Relaxed crystal structures

Tl4PbSe3 (I4/mcm), relaxed in r2SCAN:
{"group": "I4/mcm", "cell": {"a": 8.543, "c": 12.78}, "sites": [["Tl", "16l", 0.1483, 0.6483, 0.1563], ["Pb", "4c", 0, 0, 0], ["Se", "4a", 0, 0, 0.25], ["Se", "8h", 0.333, 0.833, 0]]}

TlPbLaSe6 (I422), relaxed in r2SCAN:
{"group": "I422", "cell": {"a": 6.453, "c": 24.653}, "sites": [["Tl", "2a", 0, 0, 0], ["Tl", "2b", 0, 0, 0.5], ["La", "4e", 0, 0, 0.1725], ["Pb", "4e", 0, 0, 0.3402], ["Se", "16k", 0.1175, 0.6431, 0.0954], ["Se", "8j", 0.3692, 0.8692, 0.25]]}

TlPb2TaSe5 (I4/mcm), relaxed in r2SCAN:
{"group": "I4/mcm", "cell": {"a": 8.452, "c": 14.501}, "sites": [["Tl", "4a", 0, 0, 0.25], ["Ta", "4b", 0, 0.5, 0.25], ["Pb", "8h", 0.6655, 0.1655, 0], ["Se", "4c", 0, 0, 0], ["Se", "16l", 0.1556, 0.6556, 0.1472]]}

TlPbLaSe6 (I4cm), relaxed in r2SCAN:
{"group": "I4cm", "cell": {"a": 6.461, "c": 24.772}, "sites": [["Tl", "4a", 0, 0, 0], ["La", "4a", 0, 0, 0.1704], ["Pb", "4a", 0, 0, 0.3404], ["Se", "8c", 0.1308, 0.6308, 0.0975], ["Se", "8c", 0.3691, 0.8691, 0.2454], ["Se", "8c", 0.1301, 0.6301, 0.4086]]}

Tl2PbGeSe4 (I-42m), relaxed in r2SCAN:
{"group": "I-42m", "cell": {"a": 8.019, "c": 7.327}, "sites": [["Tl", "4c", 0, 0.5, 0], ["Ge", "2a", 0, 0, 0], ["Pb", "2b", 0, 0, 0.5], ["Se", "8i", 0.1707, 0.1707, 0.1906]]}

Tl2PbGeSe4 (I-42m), relaxed in r2SCANh:
{"group": "I-42m", "cell": {"a": 8.014, "c": 7.321}, "sites": [["Tl", "4c", 0, 0.5, 0], ["Ge", "2a", 0, 0, 0], ["Pb", "2b", 0, 0, 0.5], ["Se", "8i", 0.17, 0.17, 0.1902]]}

TlPbAcSe6 (I4cm), relaxed in r2SCAN:
{"group": "I4cm", "cell": {"a": 6.551, "c": 24.876}, "sites": [["Tl", "4a", 0, 0, 0], ["Ac", "4a", 0, 0, 0.1718], ["Pb", "4a", 0, 0, 0.3435], ["Se", "8c", 0.129, 0.629, 0.0956], ["Se", "8c", 0.3709, 0.8709, 0.2501], ["Se", "8c", 0.1285, 0.6285, 0.4099]]}

Tl2PbHfSe4 (C2/c), relaxed in r2SCAN:
{"group": "C2/c", "cell": {"a": 16.075, "b": 8.551, "c": 7.055, "beta": 108.99}, "sites": [["Tl", "8f", 0.2508, 0.1275, 0.7679], ["Hf", "4e", 0, 0.1235, 0.25], ["Pb", "4e", 0, 0.6238, 0.25], ["Se", "8f", 0.0976, 0.1023, 0.0033], ["Se", "8f", 0.1075, 0.6586, 0.9649]]}

TlPbLaSe6 (I422), relaxed in r2SCAN:
{"group": "I422", "cell": {"a": 6.482, "c": 23.756}, "sites": [["Pb", "2a", 0, 0, 0], ["Pb", "2b", 0, 0, 0.5], ["La", "4e", 0, 0, 0.1704], ["Tl", "4e", 0, 0, 0.3383], ["Se", "16k", 0.1119, 0.647, 0.0836], ["Se", "8j", 0.3699, 0.8699, 0.25]]}
